Relaxed structures from a DFT study of these cases:
- a (111) superlattice of perovskite SrTiO3 and SrSnO3; 3 and 1 cation planes in turn, stress-free
- perovskite SrSnO3; stress-free

They can include metastable forms, forms that only their symmetry keeps from distorting, and reference structures, such as a clean host or a free molecule. Many lattices were held, and may come from another functional. Learned potentials proposed many of the starting structures, and made any amorphous part.

A crystal, started in the perovskite structure (SnSr4Ti3O12), loosely relaxed in PBEsol with the lattice free:
{"group": "P-1", "cell": {"a": 5.548, "b": 9.609, "c": 9.622, "alpha": 109.08, "beta": 90.04, "gamma": 90.04}, "sites": [["O", "2i", 0.0032, 0.8914, 0.1426], ["O", "2i", 0.0072, 0.4032, 0.6588], ["O", "2i", 0.2314, 0.1377, 0.6102], ["O", "2i", 0.2397, 0.8619, 0.8819], ["O", "2i", 0.2434, 0.629, 0.1101], ["O", "2i", 0.2446, 0.3513, 0.3775], ["O", "2i", 0.2547, 0.8501, 0.3793], ["O", "2i", 0.257, 0.1298, 0.1086], ["O", "2i", 0.2599, 0.3611, 0.8832], ["O", "2i", 0.2691, 0.6389, 0.6086], ["O", "2i", 0.4986, 0.6086, 0.8575], ["O", "2i", 0.4992, 0.9033, 0.6589], ["Sn", "1f", 0.5, 0, 0.5], ["Sn", "1g", 0, 0.5, 0.5], ["Sr", "2i", 0.0063, 0.8781, 0.6314], ["Sr", "2i", 0.0067, 0.3699, 0.1172], ["Sr", "2i", 0.4931, 0.8699, 0.1172], ["Sr", "2i", 0.4933, 0.3782, 0.6316], ["Ti", "1a", 0, 0, 0], ["Ti", "1e", 0.5, 0.5, 0], ["Ti", "2i", 0.0002, 0.7476, 0.2482], ["Ti", "2i", 0.4999, 0.2476, 0.2482]]}

A crystal, started in the perovskite structure (SnSr4Ti3O12), relaxed in PBEsol with the lattice free:
{"group": "C2/m", "cell": {"a": 9.597, "b": 5.548, "c": 9.632, "beta": 109.03}, "sites": [["O", "4i", 0.1449, 0.5, 0.3978], ["O", "4i", 0.1572, 0, 0.8982], ["O", "8j", 0.1134, 0.254, 0.146], ["O", "8j", 0.1142, 0.2487, 0.6338], ["Sn", "2a", 0, 0, 0], ["Sr", "4i", 0.1221, 0.5, 0.8657], ["Sr", "4i", 0.1254, 0, 0.3802], ["Ti", "2d", 0, 0.5, 0.5], ["Ti", "4i", 0.2497, 0.5, 0.2522]]}

A crystal, started in the perovskite structure (SnSr4Ti3O12), relaxed in r2SCAN+rVV10 with the lattice free:
{"group": "C2/m", "cell": {"a": 9.613, "b": 5.555, "c": 9.636, "beta": 109.1}, "sites": [["O", "4i", 0.1428, 0.5, 0.3953], ["O", "4i", 0.1527, 0, 0.8947], ["O", "8j", 0.1154, 0.2491, 0.6327], ["O", "8j", 0.1155, 0.2541, 0.1431], ["Sn", "2a", 0, 0, 0], ["Sr", "4i", 0.1229, 0.5, 0.8677], ["Sr", "4i", 0.1256, 0, 0.3796], ["Ti", "2d", 0, 0.5, 0.5], ["Ti", "4i", 0.2498, 0.5, 0.2523]]}

A crystal, started in the perovskite structure (SnSr4Ti3O12), relaxed in LDA with the lattice free:
{"group": "C2/m", "cell": {"a": 9.509, "b": 5.495, "c": 9.546, "beta": 108.97}, "sites": [["O", "4i", 0.1458, 0.5, 0.3987], ["O", "4i", 0.1584, 0, 0.8994], ["O", "8j", 0.1128, 0.2539, 0.1467], ["O", "8j", 0.1136, 0.2486, 0.6343], ["Sn", "2a", 0, 0, 0], ["Sr", "4i", 0.1221, 0.5, 0.8654], ["Sr", "4i", 0.1253, 0, 0.3804], ["Ti", "2d", 0, 0.5, 0.5], ["Ti", "4i", 0.2497, 0.5, 0.2522]]}
